Relaxed structures from a DFT study of HfHN adsorbed on Hf/N-terminated HfN(100)

They can include metastable forms and reference structures, such as a clean host or a free molecule. Learned potentials proposed many of the starting structures, and made any amorphous part.

A slab (HHf41N41), relaxed in rev-vdW-DF2 with the first 40 atoms held:
83
Lattice="10.1277 0 0 0 10.1277 0 0 0 22.5" pbc="T T F"
N 0.01 0 6
Hf 5.074 0 6
N 3.048 1.013 6
Hf 8.112 1.013 6
Hf 1.023 2.026 6
N 6.087 2.026 6
Hf 4.061 3.038 6
N 9.125 3.038 6
N 2.035 4.051 6
Hf 7.099 4.051 6
Hf 0.01 5.064 6
N 5.074 5.064 6
Hf 3.048 6.077 6
N 8.112 6.077 6
N 1.023 7.089 6
Hf 6.087 7.089 6
N 4.061 8.102 6
Hf 9.125 8.102 6
Hf 2.035 9.115 6
N 7.099 9.115 6
Hf 0.01 0 8.265
N 5.074 0 8.265
Hf 3.048 1.013 8.265
N 8.112 1.013 8.265
N 1.023 2.026 8.265
Hf 6.087 2.026 8.265
N 4.061 3.038 8.265
Hf 9.125 3.038 8.265
Hf 2.035 4.051 8.265
N 7.099 4.051 8.265
N 0.01 5.064 8.265
Hf 5.074 5.064 8.265
N 3.048 6.077 8.265
Hf 8.112 6.077 8.265
Hf 1.023 7.089 8.265
N 6.087 7.089 8.265
Hf 4.061 8.102 8.265
N 9.125 8.102 8.265
N 2.035 9.115 8.265
Hf 7.099 9.115 8.265
Hf 8.113 1.011 10.508
Hf 1.038 2.048 10.511
Hf 4.038 3.072 10.518
Hf 7.084 4.064 10.525
Hf 0.05 5.062 10.52
Hf 6.053 7.081 10.528
N 4.055 8.091 10.548
Hf 9.14 8.087 10.528
Hf 2.048 9.085 10.527
N 7.102 9.11 10.549
Hf 5.061 10.109 10.527
N 0.016 0.007 10.563
N 3.049 1.016 10.56
N 6.078 2.024 10.556
N 9.124 3.041 10.561
N 2.038 4.055 10.582
N 5.067 5.066 10.567
Hf 3.044 6.07 10.614
N 8.116 6.076 10.564
N 1.028 7.083 10.569
Hf 10.126 0.008 12.701
Hf 3.054 1.004 12.699
Hf 6.093 2 12.698
Hf 9.096 3.033 12.702
Hf 8.105 6.079 12.706
Hf 7.114 9.116 12.702
N 5.085 0.028 12.847
N 8.116 1.011 12.845
N 1.009 2.002 12.806
N 4.076 3.005 12.761
Hf 5.148 5.022 12.805
N 10.105 5.053 12.762
N 3.061 6.099 12.845
Hf 0.948 7.127 12.805
N 6.109 7.091 12.806
Hf 4.108 8.18 12.822
N 2.014 9.137 12.801
N 7.112 4.042 12.861
N 9.109 8.103 12.868
Hf 2.002 3.991 13.09
H 4.012 8.002 14.784
N 2.193 4.369 14.999
Hf 3.055 6.079 14.959

A slab (HHf41N41), relaxed in rev-vdW-DF2 with the first 40 atoms held:
83
Lattice="10.1277 0 0 0 10.1277 0 0 0 22.5" pbc="T T F"
N 0.01 0 6
Hf 5.074 0 6
N 3.048 1.013 6
Hf 8.112 1.013 6
Hf 1.023 2.026 6
N 6.087 2.026 6
Hf 4.061 3.038 6
N 9.125 3.038 6
N 2.035 4.051 6
Hf 7.099 4.051 6
Hf 0.01 5.064 6
N 5.074 5.064 6
Hf 3.048 6.077 6
N 8.112 6.077 6
N 1.023 7.089 6
Hf 6.087 7.089 6
N 4.061 8.102 6
Hf 9.125 8.102 6
Hf 2.035 9.115 6
N 7.099 9.115 6
Hf 0.01 0 8.265
N 5.074 0 8.265
Hf 3.048 1.013 8.265
N 8.112 1.013 8.265
N 1.023 2.026 8.265
Hf 6.087 2.026 8.265
N 4.061 3.038 8.265
Hf 9.125 3.038 8.265
Hf 2.035 4.051 8.265
N 7.099 4.051 8.265
N 0.01 5.064 8.265
Hf 5.074 5.064 8.265
N 3.048 6.077 8.265
Hf 8.112 6.077 8.265
Hf 1.023 7.089 8.265
N 6.087 7.089 8.265
Hf 4.061 8.102 8.265
N 9.125 8.102 8.265
N 2.035 9.115 8.265
Hf 7.099 9.115 8.265
N 3.053 1.018 10.541
Hf 8.138 0.999 10.529
Hf 1.028 1.991 10.54
N 6.095 2.015 10.548
Hf 4.056 3.034 10.527
Hf 7.103 4.039 10.516
Hf 0.026 5.082 10.523
N 5.069 5.066 10.545
Hf 3.033 6.113 10.524
Hf 6.067 7.094 10.511
Hf 9.161 8.114 10.498
Hf 5.049 10.123 10.527
N 9.136 3.041 10.568
N 2.04 4.056 10.568
N 8.112 6.079 10.553
N 1.021 7.1 10.63
N 4.061 8.111 10.572
Hf 2.047 9.122 10.591
N 7.101 9.113 10.562
N 0.015 10.119 10.622
Hf 6.107 2.038 12.694
Hf 9.127 3.027 12.712
Hf 2.042 4.09 12.71
Hf 5.099 5.033 12.693
Hf 8.097 6.062 12.688
N 9.003 8.051 12.66
Hf 7.089 9.113 12.699
N 5.118 0.013 12.791
Hf 3.086 1.113 12.79
N 1.004 2.046 12.808
N 4.075 3.073 12.844
N 0.016 5.073 12.845
N 3.045 6.054 12.787
N 6.101 7.076 12.843
Hf 4.105 8.009 12.827
N 2.187 9.208 12.753
N 8.13 0.992 12.856
N 7.116 4.043 12.852
Hf 10.126 10.029 12.947
Hf 0.972 7.155 12.954
N 0.524 8.578 14.605
H 2.959 0.929 14.766
Hf 2.291 9.192 14.946
